Relaxed structures: P63/mmc InGaO3(10-12) on P212121 Rb2S5(001)

2 cells of InGaO3(10-12) on 2 of Rb2S5(001), with [1-210] along [100]; the film is strained by +2.3% and −1.2% in the plane and −0.2% along its normal. The learned potential PET-MAD placed the film on the substrate, for up to three pairs of terminations. DFT then relaxed up to 6 Å on each side of the interface, with the rest of the substrate held and the rest of the film rigid, and the same atoms of each slab alone.

The interface (28 Ga, 28 In, 84 O, 24 Rb and 60 S atoms), relaxed in r2SCAN+rVV10:
224
Lattice="6.5602 0 0 0 13.6381 0 0 0 57.6" pbc="T T F"
S 6.136 2.663 6.897
S 6.136 9.482 6.897
S 2.946 1.645 7.472
Rb 2.837 5.051 7.454
S 2.946 8.464 7.472
Rb 2.837 11.87 7.454
S 4.925 1.186 7.695
S 4.925 8.005 7.695
S 6.139 4.337 8.169
S 6.139 11.156 8.169
S 0.661 3.999 9.874
S 0.661 10.818 9.874
Rb 0.779 0.574 10.037
Rb 0.779 7.393 10.037
Rb 4.062 2.841 10.556
Rb 4.062 9.66 10.556
S 3.905 6.255 10.759
S 3.905 13.073 10.759
S 2.83 5.952 12.48
S 2.83 12.771 12.48
S 1.687 2.273 12.932
S 1.687 9.092 12.932
S 6.284 1.704 13.026
S 6.284 8.524 13.026
Rb 6.059 5.131 13.155
Rb 6.059 11.95 13.155
S 2.916 0.791 13.726
S 2.916 7.61 13.726
S 3.644 4.201 15.634
S 3.644 11.02 15.634
Rb 0.501 1.721 16.205
Rb 0.501 8.54 16.205
S 0.276 5.114 16.335
S 0.276 11.933 16.335
S 4.873 5.682 16.428
S 4.873 12.502 16.428
S 3.73 2.542 16.88
S 3.73 9.361 16.88
S 2.676 2.856 18.605
S 2.676 9.676 18.605
Rb 2.497 6.267 18.799
Rb 2.497 13.086 18.799
Rb 5.777 3.961 19.308
Rb 5.777 10.78 19.308
S 5.956 0.553 19.502
S 5.956 7.372 19.502
S 0.45 0.867 21.226
S 0.45 7.687 21.226
S 1.593 4.546 21.679
S 1.593 11.365 21.679
S 3.556 5.114 21.772
S 3.556 11.934 21.772
Rb 3.781 1.688 21.901
Rb 3.781 8.507 21.901
S 0.364 6.028 22.472
S 0.364 12.847 22.472
S 6.196 2.618 24.38
S 6.196 9.437 24.38
Rb 2.779 5.098 24.951
Rb 2.779 11.917 24.951
S 3.004 1.705 25.081
S 3.004 8.524 25.081
S 4.967 1.137 25.174
S 4.967 7.956 25.174
S 6.11 4.277 25.626
S 6.11 11.096 25.626
S 0.614 3.948 27.351
S 0.551 10.683 27.376
Rb 0.741 0.528 27.509
Rb 0.732 7.298 27.887
Rb 3.923 9.749 27.995
Rb 4.085 2.897 28.141
S 3.855 13.13 28.177
S 3.951 6.363 28.454
S 2.959 12.886 30.018
S 1.503 2.282 30.19
S 3.088 6.262 30.312
Rb 6.188 11.985 30.353
S 6.176 1.635 30.637
S 1.772 9.4 30.714
S 2.966 1.101 31.026
Rb 6.276 4.963 31.144
S 3.352 8.146 31.177
S 6.559 8.575 31.288
O 2.093 11.989 32.837
O 5.404 12.007 32.878
O 1.642 6.206 33.17
O 4.968 6.246 33.201
O 0.707 3.225 33.322
O 3.988 3.206 33.279
Ga 0.486 12.308 33.631
Ga 3.736 12.306 33.561
In 3.567 7.707 33.833
In 0.3 7.773 33.775
In 5.599 2.019 33.936
In 2.314 2.045 34.002
O 3.821 0.449 34.203
O 0.555 0.459 34.218
Ga 4.139 4.842 34.3
Ga 0.876 4.866 34.345
O 2.037 8.733 34.897
O 5.294 8.733 34.935
O 0.465 11.071 35.101
O 3.739 11.096 35.08
O 2.407 4.12 35.192
O 5.675 4.152 35.182
O 0.449 6.401 35.451
O 3.71 6.351 35.465
Ga 2.11 10.713 35.915
Ga 5.375 10.675 35.896
O 2.165 1.688 36.144
O 5.436 1.7 36.107
In 3.801 0.316 36.441
In 0.508 0.336 36.455
In 5.366 7.17 36.54
In 2.083 7.193 36.553
O 2.13 12.525 36.799
O 5.414 12.522 36.796
Ga 5.476 3.518 36.936
Ga 2.201 3.518 36.958
O 2.119 9.831 37.611
O 5.396 9.842 37.621
O 2.12 5.307 37.745
O 5.404 5.306 37.745
O 0.542 3.071 37.788
O 3.83 3.077 37.795
O 0.452 7.697 37.844
O 3.739 7.695 37.839
O 0.485 0.418 38.631
O 3.765 0.418 38.631
Ga 0.483 9.471 38.596
Ga 3.763 9.471 38.596
In 0.484 5.85 39.032
In 3.764 5.85 39.032
In 2.126 12.669 39.031
In 5.406 12.669 39.031
O 0.486 11.28 39.432
O 3.766 11.28 39.432
Ga 0.484 2.226 39.469
Ga 3.764 2.226 39.469
O 2.123 1.796 40.341
O 5.404 1.796 40.341
O 0.484 4.04 40.289
O 3.764 4.04 40.289
O 0.483 8.632 40.314
O 3.763 8.632 40.314
O 2.124 6.387 40.366
O 5.404 6.387 40.366
Ga 2.123 8.201 41.186
Ga 5.403 8.201 41.186
O 2.125 12.786 41.221
O 5.405 12.786 41.221
In 2.124 4.581 41.622
In 5.404 4.581 41.622
In 0.486 11.4 41.621
In 3.766 11.4 41.621
O 2.126 10.01 42.022
O 5.406 10.01 42.022
Ga 2.124 0.956 42.059
Ga 5.404 0.956 42.059
O 0.483 0.526 42.931
O 3.764 0.526 42.931
O 2.124 2.77 42.879
O 5.404 2.77 42.879
O 2.123 7.362 42.904
O 5.403 7.362 42.904
O 0.484 5.117 42.956
O 3.764 5.117 42.956
Ga 0.483 6.932 43.776
Ga 3.763 6.932 43.776
O 0.485 11.517 43.811
O 3.765 11.517 43.811
In 0.484 3.311 44.212
In 3.764 3.311 44.212
In 2.126 10.13 44.211
In 5.406 10.13 44.211
O 0.486 8.74 44.612
O 3.766 8.74 44.612
Ga 0.484 13.324 44.649
Ga 3.764 13.324 44.649
O 0.484 6.07 45.433
O 3.764 6.07 45.433
O 0.482 1.517 45.508
O 3.763 1.517 45.508
O 2.123 12.909 45.525
O 5.404 12.909 45.525
O 2.124 3.84 45.558
O 5.404 3.84 45.558
Ga 2.123 5.671 46.229
Ga 5.404 5.671 46.229
O 2.124 10.256 46.416
O 5.404 10.256 46.416
In 2.123 1.983 46.843
In 5.403 1.983 46.843
In 0.484 8.893 46.791
In 3.764 8.893 46.791
O 2.124 7.474 47.079
O 5.404 7.474 47.079
Ga 2.125 12.108 47.299
Ga 5.405 12.108 47.299
O 2.123 5.014 47.992
O 5.403 5.014 47.992
O 2.124 0.261 48.084
O 5.404 0.261 48.084
O 0.484 11.614 48.118
O 3.764 11.614 48.118
O 0.481 2.717 48.226
O 3.761 2.717 48.226
Ga 0.483 4.467 48.76
Ga 3.763 4.467 48.76
O 0.483 8.682 49.056
O 3.763 8.682 49.056
In 2.123 7.224 49.222
In 5.403 7.224 49.222
In 0.479 0.819 49.609
In 3.759 0.819 49.609
Ga 0.484 10.531 49.716
Ga 3.764 10.531 49.716
O 0.483 5.975 49.865
O 3.763 5.975 49.865
O 2.124 10.757 50.403
O 5.404 10.757 50.403
O 2.119 1.227 50.678
O 5.399 1.227 50.678

The strained slab of P63/mmc InGaO3(10-12) alone (28 Ga, 28 In and 84 O atoms), relaxed in r2SCAN+rVV10:
140
Lattice="6.5602 0 0 0 13.6381 0 0 0 32" pbc="T T F"
O 2.118 8.076 6.922
O 5.398 7.668 7.054
O 5.4 12.026 7.243
O 2.12 12.075 7.228
O 0.479 3.169 7.803
O 3.76 3.169 7.803
Ga 0.481 12.267 7.923
Ga 3.759 12.267 7.923
In 0.475 8.278 8.028
In 3.761 8.279 8.028
In 2.119 1.915 8.411
In 5.4 1.918 8.413
O 0.476 0.462 8.588
O 3.764 0.462 8.588
Ga 0.477 4.679 8.892
Ga 3.761 4.679 8.892
O 0.496 6.427 9.434
O 3.742 6.427 9.434
O 0.484 11.168 9.513
O 3.757 11.168 9.513
O 2.12 8.876 9.589
O 5.4 8.896 9.556
O 2.119 4.15 9.664
O 5.399 4.159 9.667
Ga 2.12 10.663 10.335
Ga 5.4 10.677 10.331
O 2.12 1.677 10.556
O 5.4 1.68 10.559
In 0.48 0.253 10.848
In 3.76 0.253 10.848
In 2.119 7.16 10.814
In 5.399 7.167 10.792
O 2.12 12.522 11.223
O 5.4 12.523 11.22
Ga 2.119 3.474 11.413
Ga 5.4 3.476 11.415
O 2.12 5.305 12.096
O 5.4 5.309 12.09
O 0.473 7.639 12.145
O 3.766 7.639 12.146
O 2.119 9.882 12.126
O 5.399 9.881 12.116
O 0.48 3.079 12.212
O 3.759 3.079 12.212
O 0.481 0.411 13.03
O 3.761 0.411 13.03
Ga 0.479 9.464 12.995
Ga 3.759 9.464 12.995
In 0.48 5.843 13.431
In 3.76 5.843 13.431
In 2.122 12.662 13.43
In 5.402 12.662 13.43
O 0.482 11.273 13.831
O 3.762 11.273 13.831
Ga 0.479 2.218 13.867
Ga 3.759 2.218 13.867
O 2.119 1.789 14.74
O 5.399 1.789 14.74
O 0.479 4.033 14.688
O 3.759 4.033 14.688
O 0.479 8.624 14.713
O 3.759 8.624 14.713
O 2.12 6.379 14.765
O 5.4 6.379 14.765
Ga 2.119 8.194 15.585
Ga 5.399 8.194 15.585
O 2.121 12.779 15.62
O 5.401 12.779 15.62
In 2.12 4.573 16.021
In 5.4 4.573 16.021
In 0.481 11.393 16.02
In 3.761 11.393 16.02
O 2.122 10.003 16.421
O 5.402 10.003 16.421
Ga 2.119 0.949 16.457
Ga 5.399 0.949 16.457
O 0.479 0.519 17.33
O 3.759 0.519 17.33
O 2.119 2.763 17.278
O 5.399 2.763 17.278
O 2.119 7.355 17.303
O 5.399 7.355 17.303
O 0.48 5.11 17.355
O 3.76 5.11 17.355
Ga 0.479 6.924 18.175
Ga 3.759 6.924 18.175
O 0.481 11.509 18.21
O 3.761 11.509 18.21
In 0.48 3.304 18.611
In 3.76 3.304 18.611
In 2.122 10.123 18.61
In 5.402 10.123 18.61
O 0.482 8.733 19.011
O 3.762 8.733 19.011
Ga 0.479 13.317 19.048
Ga 3.759 13.317 19.048
O 0.479 6.063 19.832
O 3.759 6.063 19.832
O 0.478 1.51 19.907
O 3.758 1.51 19.907
O 2.119 12.901 19.924
O 5.399 12.901 19.924
O 2.119 3.832 19.957
O 5.399 3.832 19.957
Ga 2.119 5.664 20.628
Ga 5.399 5.664 20.628
O 2.12 10.249 20.815
O 5.4 10.249 20.815
In 2.118 1.976 21.242
In 5.398 1.976 21.242
In 0.48 8.886 21.19
In 3.76 8.886 21.19
O 2.12 7.466 21.478
O 5.4 7.466 21.478
Ga 2.12 12.1 21.698
Ga 5.4 12.1 21.698
O 2.118 5.007 22.391
O 5.398 5.007 22.391
O 2.119 0.253 22.483
O 5.4 0.253 22.483
O 0.48 11.607 22.517
O 3.76 11.607 22.517
O 0.477 2.71 22.625
O 3.757 2.71 22.625
Ga 0.478 4.46 23.159
Ga 3.759 4.46 23.159
O 0.478 8.675 23.454
O 3.759 8.675 23.454
In 2.118 7.217 23.621
In 5.398 7.217 23.621
In 0.475 0.811 24.008
In 3.755 0.811 24.008
Ga 0.479 10.523 24.115
Ga 3.759 10.523 24.115
O 0.478 5.967 24.264
O 3.759 5.967 24.264
O 2.119 10.75 24.802
O 5.399 10.75 24.802
O 2.114 1.22 25.077
O 5.394 1.22 25.077
